Relaxed structures: P-3m1 SnS2(0001) on Fd-3m Si(111)

1 cell of SnS2(0001) on 1 of Si(111), with [1-210] along [10-1]; the film is strained by +4.8% and +4.8% in the plane and −4.5% along its normal. The learned potential PET-MAD placed the film on the substrate, for up to three pairs of terminations. DFT then relaxed up to 6 Å on each side of the interface, with the rest of the substrate held and the rest of the film rigid, and the same atoms of each slab alone.

The strained slab of P-3m1 SnS2(0001) alone (8 S and 4 Sn atoms), relaxed in r2SCAN+rVV10:
12
Lattice="3.8403 0 0 -1.9202 3.3258 0 0 0 33.6" pbc="T T F"
S -0.026 2.216 6.894
Sn 1.895 1.106 8.294
S 1.894 3.324 9.696
S -0.027 2.209 12.57
Sn 1.893 1.099 13.97
S 1.891 3.317 15.371
S -0.027 2.209 18.23
Sn 1.893 1.099 19.63
S 1.891 3.317 21.031
S -0.033 2.208 23.903
Sn 1.888 1.1 25.306
S 1.887 3.317 26.706
